Relaxed structures: Fm-3m Ag(111) on I4/mmm Y2BiO2(103)

9 cells of Ag(111) on 2 of Y2BiO2(103), with [1-32] along [010]; the film is strained by +4.8% and +0.3% in the plane and −1.8% along its normal. The learned potential PET-MAD placed the film on the substrate, for up to three pairs of terminations. DFT then relaxed up to 6 Å on each side of the interface, with the rest of the substrate held and the rest of the film rigid, and the same atoms of each slab alone.

The interface (Ag45Bi8O16Y16), relaxed in r2SCAN+rVV10:
85
Lattice="-7.7103 0 0 -1.9276 -8.8509 0 0 0 34.56" pbc="T T F"
O -5.783 -5.176 6.512
O -1.928 -5.176 6.512
Y -7.713 -4.354 7.203
Y -3.858 -4.354 7.203
Bi -5.798 -1.411 7.321
Bi -1.943 -1.411 7.321
Y -5.785 -7.217 7.382
Y -1.93 -7.217 7.382
O -7.712 -6.386 8.02
O -3.857 -6.386 8.02
O -5.784 -7.567 9.521
O -1.929 -7.567 9.521
Bi -5.782 -3.82 10.208
Bi -1.927 -3.82 10.208
Y -7.713 -0.839 10.219
Y -3.858 -0.839 10.219
Y -7.713 -6.745 10.257
Y -3.858 -6.745 10.257
O -7.712 -8.843 10.943
O -3.857 -8.843 10.943
O -7.716 -1.237 12.415
O -3.857 -1.24 12.41
Bi -1.916 -6.218 13.009
Bi -5.782 -6.276 13.067
Y -7.715 -3.343 13.14
Y -3.858 -3.346 13.12
Y -5.785 -0.417 13.114
Y -1.933 -0.404 13.109
O -5.788 -2.514 13.864
O -1.934 -2.485 13.879
O -7.708 -3.817 15.315
O -3.854 -3.838 15.277
Y -3.845 -5.954 15.929
Y -7.712 -5.926 15.998
Y -5.766 -3.079 16.035
Y -1.939 -3.054 16.031
Bi -4.188 -0.064 16.189
Bi -0.026 -0.002 16.226
O -5.748 -5.216 16.623
O -1.94 -5.169 16.596
Ag -2.548 -7.36 18.834
Ag -3.999 -2.427 18.813
Ag -1.249 -1.481 18.793
Ag -6.132 -0.513 18.763
Ag -5.271 -8.28 18.859
Ag -4.736 -5.316 18.922
Ag -1.911 -4.444 18.921
Ag -6.881 -3.404 18.976
Ag -7.476 -6.396 19.054
Ag -7.038 -8.084 21.203
Ag -4.252 -7.029 21.162
Ag -1.504 -6.078 21.226
Ag -3.625 -4.07 21.185
Ag -0.867 -3.09 21.199
Ag -5.736 -2.09 21.173
Ag -2.942 -1.117 21.163
Ag -0.17 -0.169 21.151
Ag -6.409 -5.056 21.256
Ag -3.823 -8.692 23.503
Ag -8.749 -7.708 23.503
Ag -5.964 -6.725 23.503
Ag -3.18 -5.741 23.503
Ag -8.106 -4.758 23.503
Ag -5.322 -3.774 23.503
Ag -2.538 -2.791 23.503
Ag -7.464 -1.808 23.503
Ag -4.679 -0.824 23.503
Ag -5.512 -8.372 25.796
Ag -2.728 -7.388 25.796
Ag -7.654 -6.405 25.796
Ag -4.869 -5.421 25.796
Ag -2.085 -4.438 25.796
Ag -7.011 -3.455 25.796
Ag -4.227 -2.471 25.796
Ag -1.442 -1.488 25.796
Ag -6.369 -0.504 25.796
Ag -7.2 -8.053 28.098
Ag -4.415 -7.07 28.098
Ag -1.631 -6.087 28.098
Ag -6.557 -5.103 28.098
Ag -3.773 -4.12 28.098
Ag -0.989 -3.136 28.098
Ag -5.915 -2.153 28.098
Ag -3.13 -1.169 28.098
Ag -0.346 -0.186 28.098

The strained slab of Fm-3m Ag(111) alone (Ag45), relaxed in r2SCAN+rVV10:
45
Lattice="-7.7103 0 0 -1.9276 -8.8509 0 0 0 22.4" pbc="T T F"
Ag -5.356 -8.363 6.603
Ag -2.573 -7.38 6.603
Ag -7.496 -6.397 6.602
Ag -4.712 -5.412 6.604
Ag -1.928 -4.433 6.603
Ag -6.854 -3.445 6.602
Ag -4.069 -2.461 6.604
Ag -1.287 -1.479 6.603
Ag -6.215 -0.496 6.602
Ag -7.048 -8.045 8.907
Ag -4.264 -7.059 8.908
Ag -1.478 -6.078 8.907
Ag -6.405 -5.093 8.906
Ag -3.619 -4.109 8.907
Ag -0.835 -3.126 8.906
Ag -5.761 -2.143 8.907
Ag -2.976 -1.158 8.908
Ag -0.194 -0.176 8.908
Ag -3.817 -8.706 11.203
Ag -8.743 -7.723 11.203
Ag -5.959 -6.739 11.203
Ag -3.175 -5.756 11.203
Ag -8.101 -4.773 11.203
Ag -5.316 -3.789 11.203
Ag -2.532 -2.806 11.203
Ag -7.458 -1.822 11.203
Ag -4.674 -0.839 11.203
Ag -5.506 -8.386 13.497
Ag -2.722 -7.403 13.497
Ag -7.648 -6.42 13.497
Ag -4.864 -5.436 13.497
Ag -2.08 -4.453 13.497
Ag -7.006 -3.469 13.497
Ag -4.221 -2.486 13.497
Ag -1.437 -1.502 13.497
Ag -6.363 -0.519 13.497
Ag -7.194 -8.068 15.798
Ag -4.41 -7.085 15.798
Ag -1.626 -6.101 15.798
Ag -6.552 -5.118 15.798
Ag -3.767 -4.135 15.798
Ag -0.983 -3.151 15.798
Ag -5.909 -2.168 15.798
Ag -3.125 -1.184 15.798
Ag -0.341 -0.201 15.798
